Relaxed structures: P63/mmc Mg(0001) on Cmcm YGe(001)

8 cells of Mg(0001) on 3 of YGe(001), with [1-540] along [310]; the film is strained by +2.1% and −1.8% in the plane and +0.0% along its normal. The learned potential PET-MAD placed the film on the substrate, for up to three pairs of terminations. DFT then relaxed up to 6 Å on each side of the interface, with the rest of the substrate held and the rest of the film rigid, and the same atoms of each slab alone.

The interface (Ge18Mg40Y18), relaxed in r2SCAN+rVV10:
76
Lattice="6.4145 5.3425 0 -6.4145 5.3425 0 0 0 36" pbc="T T F"
Ge -4.272 4.721 6.525
Ge 0.004 4.721 6.525
Ge 4.281 4.721 6.525
Y 0.002 1.481 6.58
Y -2.137 6.824 6.58
Y 2.14 6.824 6.58
Y -2.136 3.929 8.526
Y 2.14 3.929 8.526
Ge -4.275 6.303 8.541
Ge 0.001 6.303 8.541
Ge 4.278 6.303 8.541
Y 0.002 9.272 8.526
Y 0.002 1.52 10.551
Ge -4.276 4.486 10.562
Ge 0 4.486 10.562
Ge 4.277 4.486 10.562
Y -2.136 6.862 10.551
Y 2.141 6.862 10.551
Y -2.149 3.888 12.528
Y 2.151 3.888 12.528
Ge -4.275 6.273 12.53
Ge 0.002 6.297 12.514
Ge 4.278 6.273 12.53
Y 0.001 9.231 12.537
Y 0.001 1.472 14.536
Ge -4.288 4.419 14.509
Ge 0.001 4.428 14.456
Ge 4.29 4.419 14.509
Y -2.129 6.832 14.537
Y 2.131 6.832 14.537
Y -2.101 3.838 16.399
Y 2.102 3.837 16.399
Ge 0 6.069 16.515
Ge -4.254 6.08 16.559
Ge 4.255 6.08 16.559
Y 0 9.323 16.602
Mg -2.106 6.933 18.004
Mg 2.105 6.933 18.003
Mg -1.486 1.965 19.056
Mg 1.483 1.964 19.055
Mg -3.695 4.413 19.128
Mg 3.694 4.414 19.127
Mg 0 4.766 19.059
Mg -0.001 8.351 19.648
Mg -3.133 6.446 21.517
Mg 3.124 6.447 21.514
Mg -0.004 0.968 21.633
Mg -1.587 3.721 21.727
Mg 1.579 3.721 21.727
Mg -0.004 6.382 21.862
Mg -1.663 9.097 21.959
Mg 1.656 9.098 21.96
Mg -1.607 1.872 24.374
Mg 1.6 1.872 24.374
Mg -3.211 4.543 24.374
Mg -0.004 4.543 24.374
Mg 3.204 4.543 24.374
Mg -1.607 7.214 24.374
Mg 1.6 7.214 24.374
Mg -0.004 9.886 24.374
Mg -0.004 1.033 26.968
Mg -1.608 3.704 26.968
Mg 1.599 3.704 26.968
Mg -3.211 6.376 26.968
Mg -0.004 6.376 26.968
Mg 3.203 6.376 26.968
Mg -1.608 9.047 26.968
Mg 1.599 9.047 26.968
Mg -1.609 1.871 29.582
Mg 1.599 1.871 29.582
Mg -3.212 4.543 29.582
Mg -0.005 4.543 29.582
Mg 3.202 4.543 29.582
Mg -1.609 7.214 29.582
Mg 1.599 7.214 29.582
Mg -0.005 9.885 29.582

The strained slab of P63/mmc Mg(0001) alone (Mg40), relaxed in r2SCAN+rVV10:
40
Lattice="6.4145 5.3425 0 -6.4145 5.3425 0 0 0 24" pbc="T T F"
Mg -1.612 1.829 6.766
Mg 1.596 1.829 6.766
Mg -3.215 4.5 6.765
Mg -0.008 4.5 6.766
Mg 3.199 4.5 6.766
Mg -1.611 7.171 6.766
Mg 1.596 7.171 6.766
Mg -0.008 9.842 6.765
Mg -0.007 1.02 9.433
Mg -1.611 3.691 9.432
Mg 1.596 3.691 9.433
Mg -3.215 6.363 9.433
Mg -0.008 6.363 9.433
Mg 3.2 6.362 9.433
Mg -1.611 9.034 9.432
Mg 1.596 9.034 9.433
Mg -1.61 1.826 11.999
Mg 1.597 1.826 11.999
Mg -3.214 4.497 11.999
Mg -0.006 4.497 11.999
Mg 3.201 4.497 11.999
Mg -1.61 7.169 11.999
Mg 1.597 7.169 11.999
Mg -0.006 9.84 11.999
Mg -0.007 0.988 14.593
Mg -1.61 3.659 14.593
Mg 1.597 3.659 14.593
Mg -3.214 6.33 14.593
Mg -0.007 6.33 14.593
Mg 3.2 6.33 14.593
Mg -1.61 9.001 14.593
Mg 1.597 9.001 14.593
Mg -1.611 1.826 17.207
Mg 1.596 1.826 17.207
Mg -3.215 4.497 17.207
Mg -0.008 4.497 17.207
Mg 3.2 4.497 17.207
Mg -1.611 7.168 17.207
Mg 1.596 7.168 17.207
Mg -0.008 9.839 17.207
